Relaxed structures from a DFT study of Ti(OiPr)4 adsorbed on bare C54-TiSi2(001)

They can include metastable forms and reference structures, such as a clean host or a free molecule. Learned potentials proposed many of the starting structures, and made any amorphous part.

A slab (C12H28O4Si64Ti33), relaxed in r2SCAN+rVV10 with the first 48 atoms held:
141
Lattice="12.5473 0 0 -1.763 12.492 0 0 0 30" pbc="T T F"
Si 4.962 0.254 5
Ti 2.242 0.781 5
Si 12.07 1.307 5
Si 9.447 1.816 5
Ti 6.727 2.342 5
Si 4.008 2.869 5
Si 1.384 3.377 5
Ti 11.212 3.904 5
Si 8.493 4.43 5
Si 5.869 4.939 5
Ti 3.15 5.465 5
Si 0.43 5.992 5
Si 10.354 6.5 5
Ti 7.635 7.027 5
Si 4.915 7.553 5
Si 2.292 8.062 5
Ti -0.428 8.588 5
Si 9.4 9.115 5
Si 6.776 9.623 5
Ti 4.057 10.15 5
Si 1.337 10.676 5
Si -1.286 11.184 5
Ti 8.542 11.711 5
Si 5.822 12.238 5
Ti 0 0 7.127
Si 9.828 0.527 7.127
Si 7.204 1.035 7.127
Ti 4.485 1.562 7.127
Si 1.765 2.088 7.127
Si 11.689 2.596 7.127
Ti 8.97 3.123 7.127
Si 6.25 3.65 7.127
Si 3.627 4.158 7.127
Ti 0.907 4.684 7.127
Si 10.735 5.211 7.127
Si 8.112 5.719 7.127
Ti 5.392 6.246 7.127
Si 2.673 6.773 7.127
Si 0.049 7.281 7.127
Ti 9.877 7.808 7.127
Si 7.157 8.334 7.127
Si 4.534 8.842 7.127
Ti 1.815 9.369 7.127
Si -0.905 9.896 7.127
Si 9.019 10.404 7.127
Ti 6.299 10.931 7.127
Si 3.58 11.457 7.127
Si 0.956 11.965 7.127
Si 0.901 1.058 9.246
Ti 2.674 3.125 9.233
Ti -0.869 6.253 9.231
Si 6.316 7.295 9.241
Ti 8.102 9.367 9.241
Si 5.374 9.892 9.246
Ti 6.253 0 9.291
Si 3.533 0.569 9.289
Ti 10.76 1.569 9.332
Si 8.051 2.061 9.33
Si 5.404 2.623 9.337
Si -0.032 3.698 9.281
Si 9.886 4.21 9.264
Ti 7.202 4.689 9.3
Si 4.48 5.164 9.303
Si 1.876 5.673 9.278
Si 8.945 6.809 9.306
Ti 3.6 7.796 9.301
Si 0.9 8.301 9.254
Si 10.823 8.799 9.289
Si 2.722 10.408 9.283
Ti 0.022 10.923 9.338
Si 9.854 11.439 9.26
Si 7.226 11.932 9.334
Si 6.685 6.162 11.31
Si 5.004 11.057 11.31
Si 11.243 0.072 11.37
Si 5.697 1.317 11.412
Si 3.109 1.875 11.413
Ti 0.383 2.369 11.381
Si 10.322 3.109 11.377
Si 7.753 3.313 11.406
Si 2.199 4.334 11.408
Si -0.393 5.046 11.428
Ti 9.427 5.536 11.449
Si 4.125 6.406 11.383
Ti 1.448 6.981 11.39
Si 11.288 7.483 11.421
Ti 5.793 8.582 11.391
Si 3.086 9.234 11.404
Si 0.542 9.406 11.386
Ti 10.388 10.114 11.387
Ti 2.166 11.724 11.401
Si -0.534 12.427 11.365
Si 8.511 8.155 11.451
Si 7.65 10.514 11.461
Ti 8.455 0.726 11.585
Ti 4.996 3.906 11.663
H 8.339 5.318 13.302
H 3.18 11.866 13.323
O 8.243 0.796 13.528
Ti 6.806 2.293 13.629
O 5.281 3.783 13.572
H 10.109 5.632 13.723
H 1.411 11.74 13.8
H 7.808 11.813 14.013
H 3.705 1.536 14.113
C 9.107 5.363 14.097
C 2.436 11.948 14.138
H 2.951 5.144 14.231
H 5.491 10.895 14.165
H 9.877 3.373 14.311
H 5.128 6.402 14.309
C 7.017 12.381 14.52
C 4.319 0.861 14.732
O 5.648 1.299 14.686
H 2.88 3.441 14.697
O 7.872 3.377 14.69
H 8.785 6.179 14.747
C 9.119 4.004 14.804
C 4.855 4.329 14.837
H 2.715 11.164 14.846
C 3.343 4.401 14.928
H 6.574 5.614 14.98
C 5.955 11.414 15.006
C 5.491 5.689 15.054
H 10.169 1.348 15.291
H 5.23 3.636 15.598
H 5.181 11.944 15.562
C 9.392 0.676 15.659
H 6.418 10.666 15.654
H 3.053 4.694 15.941
H 5.233 6.064 16.047
H 2.769 0.552 16.21
C 3.806 0.895 16.163
H 8.625 1.266 16.163
C 9.487 4.185 16.27
H 10.445 4.702 16.361
H 8.077 12.482 16.38
H 3.853 1.909 16.562
H 4.417 0.247 16.795
H 9.559 3.225 16.779
H 8.721 4.784 16.767

A slab (C12H28O4Si64Ti33), relaxed in r2SCAN+rVV10 with the first 48 atoms held:
141
Lattice="12.5473 0 0 -1.763 12.492 0 0 0 30" pbc="T T F"
Si 4.962 0.254 5
Ti 2.242 0.781 5
Si 12.07 1.307 5
Si 9.447 1.816 5
Ti 6.727 2.342 5
Si 4.008 2.869 5
Si 1.384 3.377 5
Ti 11.212 3.904 5
Si 8.493 4.43 5
Si 5.869 4.939 5
Ti 3.15 5.465 5
Si 0.43 5.992 5
Si 10.354 6.5 5
Ti 7.635 7.027 5
Si 4.915 7.553 5
Si 2.292 8.062 5
Ti -0.428 8.588 5
Si 9.4 9.115 5
Si 6.776 9.623 5
Ti 4.057 10.15 5
Si 1.337 10.676 5
Si -1.286 11.184 5
Ti 8.542 11.711 5
Si 5.822 12.238 5
Ti 0 0 7.127
Si 9.828 0.527 7.127
Si 7.204 1.035 7.127
Ti 4.485 1.562 7.127
Si 1.765 2.088 7.127
Si 11.689 2.596 7.127
Ti 8.97 3.123 7.127
Si 6.25 3.65 7.127
Si 3.627 4.158 7.127
Ti 0.907 4.684 7.127
Si 10.735 5.211 7.127
Si 8.112 5.719 7.127
Ti 5.392 6.246 7.127
Si 2.673 6.773 7.127
Si 0.049 7.281 7.127
Ti 9.877 7.808 7.127
Si 7.157 8.334 7.127
Si 4.534 8.842 7.127
Ti 1.815 9.369 7.127
Si -0.905 9.896 7.127
Si 9.019 10.404 7.127
Ti 6.299 10.931 7.127
Si 3.58 11.457 7.127
Si 0.956 11.965 7.127
Si 9.875 4.195 9.246
Si 4.487 5.174 9.246
Ti 8.079 9.371 9.243
Ti 4.52 12.49 9.243
Si 3.541 0.559 9.268
Si 0.904 1.082 9.294
Ti 10.742 1.558 9.315
Si 8.056 2.06 9.251
Si 5.42 2.548 9.304
Ti 2.701 3.119 9.263
Si -0.021 3.667 9.341
Ti 7.181 4.685 9.343
Si 1.836 5.702 9.341
Ti 11.661 6.25 9.263
Si 8.942 6.822 9.304
Si 6.306 7.309 9.251
Ti 3.62 7.812 9.315
Si 0.911 8.287 9.294
Si 10.821 8.81 9.268
Si 5.357 9.939 9.281
Si 2.72 10.433 9.253
Ti 0.026 10.931 9.332
Si 9.879 11.428 9.253
Si 7.242 11.922 9.281
Si 10.201 3.039 11.312
Si 4.161 6.33 11.312
Si 11.23 0.041 11.357
Ti 8.564 0.727 11.376
Si 3.26 1.807 11.363
Si 7.67 3.149 11.383
Ti 5.032 3.898 11.435
Si 2.28 4.348 11.435
Si -0.466 5.021 11.435
Ti 9.33 5.471 11.435
Si 6.692 6.22 11.383
Si 11.101 7.562 11.363
Ti 5.798 8.642 11.376
Si 3.132 9.328 11.357
Si 0.551 9.469 11.394
Ti 10.394 10.121 11.392
Ti 2.205 11.74 11.392
Si -0.5 12.393 11.394
Si 5.854 1.169 11.468
Si 8.508 8.2 11.468
Si 7.68 10.573 11.455
Si 4.918 11.288 11.455
Ti 0.405 2.407 11.609
Ti 1.409 6.962 11.609
H 4.331 4.613 13.334
H 10.03 4.756 13.334
O 0.264 2.679 13.538
O 1.55 6.691 13.537
Ti 0.907 4.685 13.699
H 5.388 3.178 13.798
H 8.973 6.191 13.796
H 12.168 0.792 13.983
H 2.195 8.577 13.979
H 10.214 2.345 14.062
C 4.701 3.961 14.149
C 9.66 5.408 14.148
H 4.146 7.023 14.067
H 3.242 2.401 14.331
H 11.12 6.969 14.328
C 12.247 1.758 14.5
C 2.113 7.613 14.498
O 2.358 4.191 14.736
O -0.544 5.18 14.736
C 3.475 3.349 14.841
H 5.265 4.626 14.807
H 9.096 4.745 14.806
C 10.886 6.022 14.84
C 10.862 2.195 14.931
C 3.497 7.175 14.934
H 0.201 8.132 15.346
H 1.611 1.243 15.353
H 10.914 3.128 15.492
H 3.443 6.244 15.497
H 10.416 1.422 15.56
H 3.943 7.949 15.562
C 0.635 1.603 15.68
C 1.176 7.773 15.675
H 0.762 2.56 16.189
H 1.047 6.817 16.187
C 3.793 3.075 16.304
C 10.568 6.298 16.302
H 0.219 0.881 16.386
H 4.67 2.428 16.387
H 9.691 6.944 16.384
H 1.591 8.496 16.38
H 2.956 2.593 16.806
H 4.007 4.015 16.817
H 10.353 5.358 16.816
H 11.404 6.782 16.803

A slab (C12H28O4Si64Ti33), relaxed in r2SCAN+rVV10 with the first 48 atoms held:
141
Lattice="12.5473 0 0 -1.763 12.492 0 0 0 30" pbc="T T F"
Si 4.962 0.254 5
Ti 2.242 0.781 5
Si 12.07 1.307 5
Si 9.447 1.816 5
Ti 6.727 2.342 5
Si 4.008 2.869 5
Si 1.384 3.377 5
Ti 11.212 3.904 5
Si 8.493 4.43 5
Si 5.869 4.939 5
Ti 3.15 5.465 5
Si 0.43 5.992 5
Si 10.354 6.5 5
Ti 7.635 7.027 5
Si 4.915 7.553 5
Si 2.292 8.062 5
Ti -0.428 8.588 5
Si 9.4 9.115 5
Si 6.776 9.623 5
Ti 4.057 10.15 5
Si 1.337 10.676 5
Si -1.286 11.184 5
Ti 8.542 11.711 5
Si 5.822 12.238 5
Ti 0 0 7.127
Si 9.828 0.527 7.127
Si 7.204 1.035 7.127
Ti 4.485 1.562 7.127
Si 1.765 2.088 7.127
Si 11.689 2.596 7.127
Ti 8.97 3.123 7.127
Si 6.25 3.65 7.127
Si 3.627 4.158 7.127
Ti 0.907 4.684 7.127
Si 10.735 5.211 7.127
Si 8.112 5.719 7.127
Ti 5.392 6.246 7.127
Si 2.673 6.773 7.127
Si 0.049 7.281 7.127
Ti 9.877 7.808 7.127
Si 7.157 8.334 7.127
Si 4.534 8.842 7.127
Ti 1.815 9.369 7.127
Si -0.905 9.896 7.127
Si 9.019 10.404 7.127
Ti 6.299 10.931 7.127
Si 3.58 11.457 7.127
Si 0.956 11.965 7.127
Si 9.877 4.191 9.249
Si 4.487 5.178 9.244
Ti 8.078 9.371 9.244
Ti 4.52 12.49 9.243
Si 3.542 0.556 9.266
Si 0.904 1.081 9.296
Ti 10.743 1.558 9.314
Si 8.059 2.058 9.251
Si 5.421 2.547 9.297
Ti 2.701 3.121 9.265
Si -0.02 3.667 9.342
Ti 7.182 4.682 9.345
Si 1.833 5.703 9.34
Ti 11.66 6.251 9.262
Si 8.943 6.822 9.305
Si 6.306 7.308 9.251
Ti 3.62 7.808 9.325
Si 0.909 8.293 9.293
Si 10.82 8.812 9.269
Si 5.357 9.939 9.281
Si 2.718 10.435 9.252
Ti 0.023 10.934 9.326
Si 9.878 11.429 9.254
Si 7.243 11.921 9.28
Si 10.201 3.033 11.317
Si 4.163 6.309 11.325
Si 11.233 0.046 11.358
Ti 8.569 0.725 11.377
Si 3.248 1.798 11.356
Si 7.665 3.138 11.387
Ti 5.034 3.89 11.412
Si 2.293 4.369 11.438
Si -0.465 5.02 11.432
Ti 9.329 5.469 11.435
Si 6.693 6.22 11.383
Si 11.096 7.56 11.362
Ti 5.796 8.642 11.374
Si 3.123 9.332 11.352
Si 0.542 9.485 11.39
Ti 10.391 10.122 11.395
Ti 2.208 11.743 11.396
Si -0.499 12.385 11.395
Si 5.856 1.179 11.465
Si 8.507 8.201 11.472
Si 7.677 10.572 11.454
Si 4.919 11.293 11.457
Ti 0.421 2.416 11.613
Ti 1.39 6.971 11.599
H 10.042 4.748 13.319
H 4.545 3.231 13.379
O 0.304 2.689 13.543
O 1.52 6.733 13.527
Ti 0.93 4.701 13.695
H 8.967 6.165 13.799
H 4.096 7.338 13.916
H 12.182 0.807 13.967
H 1.99 8.664 13.999
H 4.865 4.875 14.105
C 9.663 5.385 14.141
H 10.278 2.393 14.172
C 4.727 3.811 14.304
H 11.103 6.96 14.348
C -0.236 1.756 14.505
C 2.04 7.681 14.486
O 2.38 4.266 14.737
O -0.537 5.175 14.721
H 5.632 3.403 14.757
H 9.107 4.706 14.789
C 10.882 6 14.842
C 3.485 7.374 14.823
C 10.957 2.21 15.009
H 3.277 2.486 15.13
H 1.687 1.128 15.241
C 3.5 3.561 15.186
H 3.556 6.413 15.328
H 0.151 8.002 15.468
H 3.886 8.152 15.476
H 10.522 1.428 15.636
C 0.755 1.538 15.629
H 11.049 3.127 15.59
C 1.169 7.71 15.723
H 0.965 2.48 16.139
H 1.146 6.727 16.198
C 10.563 6.242 16.31
H 0.343 0.831 16.352
H 9.688 6.889 16.407
H 1.567 8.436 16.435
C 3.781 3.908 16.644
H 4.1 4.947 16.748
H 10.344 5.291 16.801
H 11.401 6.708 16.825
H 4.567 3.265 17.045
H 2.878 3.767 17.238

The free adsorbate (C12H28O4Ti), relaxed in r2SCAN+rVV10:
45
C12H28O4Ti
Ti 0 0 -0.24
C 3.148 -1.523 -0.412
C 2.494 -1.334 0.948
C 3.447 -0.73 1.966
O 1.357 -0.503 0.838
H 2.432 -1.928 -1.129
H 3.507 -0.562 -0.789
H 3.996 -2.206 -0.342
H 2.152 -2.311 1.319
H 3.806 0.239 1.613
H 2.942 -0.585 2.92
H 4.308 -1.382 2.121
C 0.479 3.504 -0.191
C 1.103 2.641 -1.276
C 2.599 2.466 -1.078
O 0.471 1.377 -1.312
H -0.595 3.608 -0.354
H 0.637 3.046 0.79
H 0.925 4.5 -0.182
H 0.924 3.11 -2.253
H 3.016 1.837 -1.865
H 3.108 3.432 -1.098
H 2.792 1.991 -0.113
C -3.447 0.729 1.963
C -2.495 1.335 0.947
C -3.147 1.523 -0.414
O -1.356 0.505 0.838
H -4.309 1.381 2.118
H -3.805 -0.24 1.609
H -2.943 0.584 2.918
H -2.154 2.312 1.318
H -3.505 0.563 -0.791
H -2.431 1.929 -1.13
H -3.996 2.206 -0.345
C -2.599 -2.467 -1.078
C -1.102 -2.641 -1.274
C -0.479 -3.504 -0.187
O -0.471 -1.378 -1.311
H -3.107 -3.433 -1.098
H -3.014 -1.838 -1.865
H -2.793 -1.991 -0.113
H -0.922 -3.111 -2.25
H -0.926 -4.5 -0.178
H 0.594 -3.608 -0.349
H -0.639 -3.045 0.792

A slab (C12H28O4Si64Ti33), relaxed in rev-vdW-DF2 with the first 48 atoms held:
141
Lattice="12.6175 0 0 -1.7729 12.5619 0 0 0 30.168" pbc="T T F"
Si 4.99 0.255 5.028
Ti 2.255 0.785 5.028
Si 12.138 1.314 5.028
Si 9.5 1.826 5.028
Ti 6.765 2.355 5.028
Si 4.03 2.885 5.028
Si 1.392 3.396 5.028
Ti 11.275 3.926 5.028
Si 8.541 4.455 5.028
Si 5.902 4.967 5.028
Ti 3.168 5.496 5.028
Si 0.432 6.026 5.028
Si 10.412 6.536 5.028
Ti 7.678 7.066 5.028
Si 4.942 7.595 5.028
Si 2.305 8.107 5.028
Ti -0.43 8.636 5.028
Si 9.453 9.166 5.028
Si 6.814 9.677 5.028
Ti 4.08 10.207 5.028
Si 1.344 10.736 5.028
Si -1.293 11.247 5.028
Ti 8.59 11.777 5.028
Si 5.855 12.306 5.028
Ti 0 0 7.167
Si 9.883 0.53 7.167
Si 7.244 1.041 7.167
Ti 4.51 1.571 7.167
Si 1.775 2.1 7.167
Si 11.755 2.611 7.167
Ti 9.02 3.141 7.167
Si 6.285 3.67 7.167
Si 3.647 4.181 7.167
Ti 0.912 4.71 7.167
Si 10.795 5.24 7.167
Si 8.157 5.751 7.167
Ti 5.422 6.281 7.167
Si 2.688 6.811 7.167
Si 0.049 7.322 7.167
Ti 9.932 7.852 7.167
Si 7.197 8.381 7.167
Si 4.559 8.892 7.167
Ti 1.825 9.421 7.167
Si -0.91 9.951 7.167
Si 9.069 10.462 7.167
Ti 6.334 10.992 7.167
Si 3.6 11.521 7.167
Si 0.961 12.032 7.167
Si 3.569 0.56 9.319
Si 0.903 1.084 9.349
Si 8.105 2.078 9.303
Si 5.445 2.564 9.35
Ti 2.719 3.136 9.315
Si 9.925 4.211 9.299
Si 4.516 5.212 9.299
Ti 11.722 6.286 9.314
Si 8.996 6.858 9.349
Si 6.336 7.344 9.303
Si 0.921 8.338 9.349
Si 10.873 8.862 9.319
Ti 8.124 9.424 9.296
Si 5.393 9.992 9.33
Si 2.728 10.485 9.307
Si 9.94 11.5 9.307
Si 7.276 11.991 9.33
Ti 4.545 12.56 9.296
Ti 10.802 1.567 9.358
Si -0.012 3.688 9.391
Ti 7.221 4.711 9.387
Si 1.836 5.733 9.39
Ti 3.639 7.855 9.358
Ti 0.025 10.992 9.378
Si 11.287 0.061 11.424
Ti 8.608 0.741 11.428
Si 3.267 1.808 11.434
Si 10.273 3.043 11.38
Si 7.715 3.188 11.447
Si 6.726 6.234 11.447
Si 4.168 6.379 11.38
Si 11.174 7.614 11.434
Ti 5.833 8.681 11.429
Si 3.154 9.361 11.424
Ti 10.444 10.185 11.445
Ti 2.224 11.799 11.445
Si 5.878 1.19 11.529
Ti 5.05 3.921 11.478
Si 2.29 4.374 11.499
Si -0.467 5.049 11.498
Ti 9.391 5.501 11.478
Si 8.563 8.232 11.529
Si 0.545 9.536 11.462
Si 7.701 10.64 11.52
Si 4.967 11.344 11.52
Si -0.494 12.448 11.462
Ti 0.414 2.421 11.661
Ti 1.409 7.001 11.66
H 4.347 4.634 13.375
H 10.092 4.79 13.375
O 0.259 2.688 13.592
O 1.563 6.734 13.59
H 5.422 3.197 13.848
Ti 0.912 4.712 13.761
H 9.015 6.223 13.855
H 12.2 0.792 14.002
H 2.239 8.631 14
H 10.274 2.381 14.162
C 4.724 3.982 14.199
C 9.716 5.439 14.202
H 4.166 7.044 14.156
H 3.267 2.406 14.376
H 11.172 7.016 14.375
C 12.314 1.748 14.548
C 2.127 7.674 14.546
O 2.372 4.202 14.791
O -0.549 5.221 14.791
C 3.5 3.361 14.894
H 5.286 4.659 14.859
H 9.157 4.76 14.862
C 10.941 6.062 14.895
C 10.942 2.202 15.021
C 3.499 7.221 15.016
H 1.628 1.166 15.338
H 0.196 8.255 15.338
H 10.491 1.415 15.646
H 11.02 3.127 15.607
H 3.424 6.295 15.601
H 3.951 8.008 15.641
C 0.659 1.536 15.702
C 1.166 7.886 15.701
H 0.817 2.478 16.246
H 1.01 6.944 16.247
H 0.244 0.791 16.398
H 4.705 2.424 16.436
C 3.822 3.078 16.36
C 10.62 6.347 16.36
H 9.738 7 16.437
H 1.581 8.632 16.396
H 2.981 2.589 16.866
H 4.042 4.021 16.883
H 10.401 5.404 16.885
H 11.462 6.836 16.865

A slab (C12H28O4Si64Ti33), relaxed in vdW-DF2 with the first 48 atoms held:
141
Lattice="12.8861 0 0 -1.8106 12.8293 0 0 0 30.81" pbc="T T F"
Si 5.096 0.261 5.135
Ti 2.303 0.802 5.135
Si 12.396 1.342 5.135
Si 9.702 1.865 5.135
Ti 6.909 2.405 5.135
Si 4.116 2.946 5.135
Si 1.421 3.468 5.135
Ti 11.515 4.009 5.135
Si 8.722 4.55 5.135
Si 6.028 5.072 5.135
Ti 3.235 5.613 5.135
Si 0.442 6.154 5.135
Si 10.634 6.676 5.135
Ti 7.841 7.217 5.135
Si 5.048 7.757 5.135
Si 2.354 8.28 5.135
Ti -0.44 8.82 5.135
Si 9.654 9.361 5.135
Si 6.959 9.883 5.135
Ti 4.166 10.424 5.135
Si 1.373 10.964 5.135
Si -1.321 11.486 5.135
Ti 8.773 12.027 5.135
Si 5.979 12.568 5.135
Ti 0 0 7.319
Si 10.093 0.541 7.319
Si 7.399 1.063 7.319
Ti 4.606 1.604 7.319
Si 1.813 2.144 7.319
Si 12.005 2.666 7.319
Ti 9.212 3.207 7.319
Si 6.419 3.749 7.319
Si 3.725 4.27 7.319
Ti 0.931 4.811 7.319
Si 11.025 5.352 7.319
Si 8.331 5.873 7.319
Ti 5.538 6.415 7.319
Si 2.745 6.956 7.319
Si 0.05 7.478 7.319
Ti 10.144 8.019 7.319
Si 7.35 8.559 7.319
Si 4.656 9.081 7.319
Ti 1.864 9.622 7.319
Si -0.929 10.163 7.319
Si 9.262 10.685 7.319
Ti 6.469 11.226 7.319
Si 3.677 11.766 7.319
Si 0.982 12.288 7.319
Si 3.649 0.576 9.467
Ti 11.022 1.612 9.515
Si 8.213 2.199 9.492
Si 5.559 2.615 9.495
Ti 2.769 3.206 9.499
Si 10.156 4.242 9.468
Ti 7.375 4.811 9.54
Si 4.591 5.38 9.469
Ti 11.979 6.416 9.498
Si 9.191 7.009 9.495
Si 6.537 7.422 9.492
Ti 3.727 8.011 9.516
Si 11.099 9.048 9.467
Si 5.661 10.127 9.495
Si 2.701 10.701 9.486
Si 10.237 11.75 9.485
Si 7.277 12.327 9.494
Si 0.856 1.081 9.599
Si 0.024 3.767 9.578
Si 1.84 5.856 9.578
Si 1.005 8.54 9.6
Ti 8.317 9.637 9.616
Ti 0.026 11.226 9.552
Ti 4.621 12.814 9.616
Si 4.151 10.315 11.396
Si 8.787 12.136 11.394
Ti 8.618 0.883 11.619
Si 3.12 1.677 11.592
Si 10.564 3.069 11.602
Ti 5.066 4.014 11.554
Ti 9.681 5.606 11.553
Si 4.181 6.552 11.605
Si 11.633 7.948 11.588
Ti 6.131 8.74 11.617
Ti 10.716 10.39 11.629
Ti 2.223 12.062 11.627
Si 8.05 3.423 11.694
Si 2.363 4.554 11.688
Si -0.503 5.069 11.684
Si 6.693 6.198 11.696
Si 0.755 9.792 11.7
Si -0.698 12.661 11.7
Si 5.603 1.487 11.779
Si 9.15 8.135 11.78
Ti 0.533 2.534 11.877
Ti 1.328 7.088 11.878
Si 8.169 10.095 12.598
Si 4.768 12.356 12.601
O 0.331 2.748 13.836
H 4.641 4.305 13.821
H 10.101 5.261 13.796
O 1.518 6.874 13.839
H 12.285 0.909 14.009
H 2.44 8.718 14.018
Ti 0.922 4.812 14.069
C 12.609 1.698 14.695
H 10.646 2.625 14.738
C 2.114 7.928 14.702
C 9.921 5.574 14.834
H 4.08 7.007 14.758
H 5.597 3.285 14.934
C 4.802 4.031 14.874
H 9.126 6.323 14.857
H 3.293 2.499 15.017
H 11.419 7.119 14.969
H 1.648 0.76 15.073
O 2.384 4.34 15.124
O -0.547 5.286 15.114
H 0.179 8.851 15.067
C 11.384 2.231 15.44
H 9.588 4.681 15.368
H 5.123 4.942 15.383
C 11.228 6.137 15.425
C 3.486 3.486 15.46
C 3.336 7.399 15.455
C 0.784 1.12 15.635
C 1.045 8.501 15.634
H 10.921 1.41 15.995
H 3.793 8.222 16.013
H 11.66 3.022 16.139
H 0.362 0.276 16.188
H 3.057 6.608 16.151
H 1.457 9.352 16.184
H 1.112 1.874 16.352
H 0.72 7.748 16.353
C 3.582 3.351 16.99
C 11.111 6.295 16.951
H 10.298 6.982 17.201
H 4.379 2.652 17.262
H 2.643 2.986 17.405
H 3.801 4.323 17.44
H 10.905 5.327 17.414
H -0.849 6.686 17.372

A slab (C12H28O4Si64Ti33), relaxed in optB88-vdW with the first 48 atoms held:
141
Lattice="12.6778 0 0 -1.7814 12.6219 0 0 0 30.312" pbc="T T F"
Si 5.014 0.257 5.052
Ti 2.265 0.789 5.052
Si 12.195 1.321 5.052
Si 9.545 1.835 5.052
Ti 6.797 2.366 5.052
Si 4.05 2.899 5.052
Si 1.398 3.412 5.052
Ti 11.329 3.945 5.052
Si 8.581 4.476 5.052
Si 5.93 4.99 5.052
Ti 3.183 5.522 5.052
Si 0.434 6.054 5.052
Si 10.462 6.568 5.052
Ti 7.714 7.1 5.052
Si 4.966 7.632 5.052
Si 2.316 8.146 5.052
Ti -0.433 8.677 5.052
Si 9.498 9.21 5.052
Si 6.847 9.723 5.052
Ti 4.099 10.256 5.052
Si 1.351 10.787 5.052
Si -1.299 11.3 5.052
Ti 8.631 11.833 5.052
Si 5.883 12.365 5.052
Ti 0 0 7.201
Si 9.93 0.532 7.201
Si 7.279 1.046 7.201
Ti 4.532 1.578 7.201
Si 1.783 2.11 7.201
Si 11.811 2.623 7.201
Ti 9.063 3.156 7.201
Si 6.315 3.688 7.201
Si 3.665 4.201 7.201
Ti 0.916 4.733 7.201
Si 10.847 5.265 7.201
Si 8.196 5.779 7.201
Ti 5.448 6.311 7.201
Si 2.701 6.843 7.201
Si 0.049 7.357 7.201
Ti 9.98 7.889 7.201
Si 7.231 8.421 7.201
Si 4.581 8.934 7.201
Ti 1.834 9.466 7.201
Si -0.914 9.999 7.201
Si 9.113 10.512 7.201
Ti 6.364 11.045 7.201
Si 3.617 11.576 7.201
Si 0.966 12.089 7.201
Si 3.569 0.581 9.34
Si 8.104 2.154 9.341
Si 5.454 2.604 9.343
Ti 2.713 3.162 9.337
Si 9.988 4.201 9.329
Si 4.523 5.266 9.329
Ti -0.88 6.306 9.338
Si 9.058 6.863 9.342
Si 6.407 7.312 9.341
Si 10.942 8.886 9.34
Si 2.639 10.557 9.324
Si 10.09 11.532 9.324
Si 0.871 1.078 9.431
Ti 10.846 1.58 9.391
Si -0.002 3.697 9.419
Ti 7.255 4.733 9.351
Si 1.835 5.77 9.419
Ti 3.665 7.888 9.39
Si 0.962 8.389 9.431
Si 5.566 9.961 9.36
Ti 0.026 11.044 9.407
Si 7.164 12.128 9.36
Ti 8.181 9.486 9.459
Ti 4.548 12.603 9.459
Si 3.982 10.047 11.222
Si 8.748 12.043 11.222
Si 3.112 1.75 11.442
Si 10.366 3.034 11.415
Si 4.146 6.434 11.414
Si 11.4 7.718 11.443
Ti 8.502 0.89 11.469
Si 5.623 1.452 11.524
Si 7.782 3.399 11.481
Ti 4.999 3.95 11.466
Si 2.309 4.438 11.506
Si -0.475 5.029 11.506
Ti 9.513 5.518 11.466
Si 6.73 6.068 11.482
Si 8.888 8.015 11.524
Ti 6.01 8.577 11.469
Si 0.751 9.65 11.507
Ti 10.538 10.195 11.486
Ti 2.192 11.894 11.486
Si -0.699 12.439 11.507
Ti 0.499 2.485 11.701
Ti 1.335 6.983 11.701
Si 7.975 10.025 12.304
Si 4.755 12.065 12.304
H 4.385 4.572 13.442
H 10.13 4.907 13.447
O 0.27 2.732 13.619
O 1.565 6.737 13.619
H 12.095 0.867 13.806
Ti 0.918 4.734 13.828
H 2.418 8.602 13.803
H 5.467 3.221 14.062
H 9.052 6.257 14.074
H 10.339 2.551 14.3
C 4.721 3.985 14.324
C 9.796 5.49 14.333
H 4.176 6.922 14.294
H 3.247 2.42 14.42
H 11.274 7.052 14.431
C 12.331 1.716 14.47
C 2.184 7.754 14.468
O 2.36 4.213 14.861
O -0.521 5.255 14.865
H 1.572 0.889 15.038
C 3.48 3.352 14.968
H 5.199 4.722 14.981
H 9.317 4.752 14.988
C 11.04 6.118 14.977
H 0.266 8.583 15.039
C 11.039 2.23 15.083
C 3.477 7.241 15.079
C 0.655 1.256 15.515
C 1.184 8.215 15.514
H 10.562 1.422 15.654
H 3.285 6.393 15.745
H 3.953 8.049 15.65
H 11.232 3.077 15.75
H 0.225 0.439 16.109
H 1.616 9.031 16.108
H 0.906 2.084 16.186
H 0.934 7.386 16.186
C 3.755 3.024 16.434
C 10.768 6.441 16.445
H 4.619 2.352 16.517
H 9.906 7.115 16.531
H 2.892 2.539 16.899
H 11.632 6.922 16.911
H 3.975 3.946 16.988
H 10.545 5.518 16.995

The free adsorbate (C12H28O4Ti), relaxed in optB88-vdW:
45
C12H28O4Ti
Ti 0.005 0.605 -0.614
C -1.86 0.529 2.573
C -0.337 0.52 2.519
C 0.272 -0.611 3.342
O 0.106 0.4 1.176
H -2.262 1.333 1.946
H -2.257 -0.426 2.205
H -2.208 0.679 3.602
H 0.042 1.484 2.902
H -0.093 -1.581 2.98
H 1.365 -0.6 3.262
H -0.001 -0.51 4.399
C -2.461 -0.196 -3.115
C -2.851 0.485 -1.807
C -3.632 -0.441 -0.878
O -1.691 0.972 -1.142
H -1.901 0.495 -3.754
H -1.829 -1.069 -2.915
H -3.355 -0.526 -3.659
H -3.473 1.368 -2.034
H -3.893 0.077 0.051
H -4.557 -0.78 -1.359
H -3.028 -1.322 -0.627
C -0.212 -3.021 -0.435
C 0.955 -2.287 -1.091
C 2.214 -2.317 -0.229
O 0.59 -0.94 -1.369
H 0.042 -4.073 -0.255
H -0.457 -2.552 0.526
H -1.099 -2.985 -1.078
H 1.175 -2.759 -2.064
H 2.018 -1.834 0.737
H 3.031 -1.785 -0.726
H 2.532 -3.351 -0.045
C 3.414 1.524 -0.737
C 2.318 2.586 -0.758
C 2.198 3.318 0.576
O 1.067 2.005 -1.102
H 4.396 1.983 -0.564
H 3.444 0.984 -1.69
H 3.225 0.801 0.068
H 2.548 3.32 -1.55
H 3.134 3.837 0.82
H 1.39 4.056 0.535
H 1.977 2.602 1.378
